Relaxed structures: Pa-3 PdAs2(110) on Pm-3m Po(110)

1 cell of PdAs2(110) on 3 of Po(110), with [001] along [1-11]; the film is strained by −4.5% and −4.5% in the plane and +4.3% along its normal. The learned potential PET-MAD placed the film on the substrate, for up to three pairs of terminations. DFT then relaxed up to 6 Å on each side of the interface, with the rest of the substrate held and the rest of the film rigid, and the same atoms of each slab alone.

The interface (24 As, 12 Pd and 15 Po atoms), relaxed in r2SCAN+rVV10:
51
Lattice="3.3151 4.6883 0 -6.6302 4.6883 0 0 0 38.4" pbc="T T F"
Po -3.335 4.676 7.179
Po -0.02 4.676 7.179
Po 3.296 4.676 7.179
Po -0.011 2.34 9.334
Po -3.326 7.029 9.334
Po -0.011 7.029 9.334
Po 0 0 11.652
Po -3.315 4.688 11.652
Po 0 4.688 11.652
Po 0.045 2.42 14.033
Po -3.379 7.047 14.005
Po -3.064 2.445 14.207
Po -3.223 9.189 16.398
Po -3.371 4.783 16.501
Po -0.002 5.021 16.555
As -1.181 2.78 18.08
As -3.671 6.196 18.974
Pd 0.397 6.041 19.144
Pd -3.234 8.552 19.137
As 0.559 1.53 19.292
As -1.042 4.292 20.019
As -4.348 3.128 20.125
Pd -3.132 4.974 21.211
As 2.293 3.898 21.332
As -1.909 1.417 21.406
Pd 0.205 2.652 21.444
As -1.82 6.797 22.221
As -5.122 5.591 22.534
As -2.668 3.897 23.516
Pd -3.095 8.487 23.528
As -0.298 3.775 23.569
Pd 0.176 6.174 23.551
As -4.399 6.698 24.549
As -1.086 0.84 24.738
As -5.191 3.713 25.732
Pd -3.092 4.966 25.74
Pd 0.176 2.666 25.765
As -0.961 6.208 25.791
As 1.444 4.49 26.78
As -1.83 3.31 27.114
As 0.665 1.495 27.935
As -3.583 6.127 27.863
Pd -3.105 8.501 27.852
Pd 0.198 6.149 28.121
As -1.143 4.386 29.249
As -4.443 3.238 29.327
As 2.312 3.766 30.049
Pd 0.212 2.498 30.072
Pd -3.281 5.234 30.109
As -1.889 1.34 30.381
As -2.511 7.326 31.274

The slab of Pm-3m Po(110) alone (15 Po atoms), relaxed in r2SCAN+rVV10:
15
Lattice="3.3151 4.6883 0 -6.6302 4.6883 0 0 0 22.4" pbc="T T F"
Po -3.335 4.676 6.705
Po -0.02 4.676 6.705
Po 3.296 4.676 6.705
Po -0.011 2.34 8.861
Po -3.326 7.029 8.861
Po -0.011 7.029 8.861
Po 0 0 11.179
Po -3.315 4.688 11.179
Po 0 4.688 11.179
Po 0.008 2.269 13.58
Po -0.019 7.024 13.553
Po -3.33 7.093 13.583
Po -3.328 9.355 15.666
Po -3.133 4.598 15.891
Po -0.203 4.728 15.883

The strained slab of Pa-3 PdAs2(110) alone (24 As and 12 Pd atoms), relaxed in r2SCAN+rVV10:
36
Lattice="3.3151 4.6883 0 -6.6302 4.6883 0 0 0 26.88" pbc="T T F"
As -1.084 3.001 6.806
As -3.623 6.201 7.749
As 0.548 1.586 8.015
Pd 0.491 6.154 8.019
Pd -3.22 8.554 8.057
As -1.008 4.37 8.806
As -4.331 3.191 8.887
Pd -3.131 5.039 9.998
As 2.253 3.878 10.149
As -1.905 1.402 10.243
Pd 0.165 2.661 10.22
As -1.81 6.848 10.988
As -5.128 5.625 11.318
As -2.685 3.911 12.309
Pd -3.094 8.505 12.325
As -0.322 3.775 12.369
Pd 0.159 6.178 12.351
As -4.407 6.713 13.345
As -1.094 0.855 13.534
As -5.199 3.728 14.528
Pd -3.101 4.98 14.536
Pd 0.168 2.681 14.561
As -0.969 6.222 14.587
As 1.436 4.505 15.576
As -1.838 3.325 15.91
Pd -3.113 8.516 16.648
As 0.657 1.51 16.731
As -3.591 6.141 16.659
Pd 0.19 6.164 16.917
As -1.151 4.401 18.045
As -4.451 3.253 18.123
As 2.304 3.781 18.845
Pd 0.204 2.513 18.868
Pd -3.289 5.249 18.905
As -1.897 1.355 19.177
As -2.519 7.341 20.07
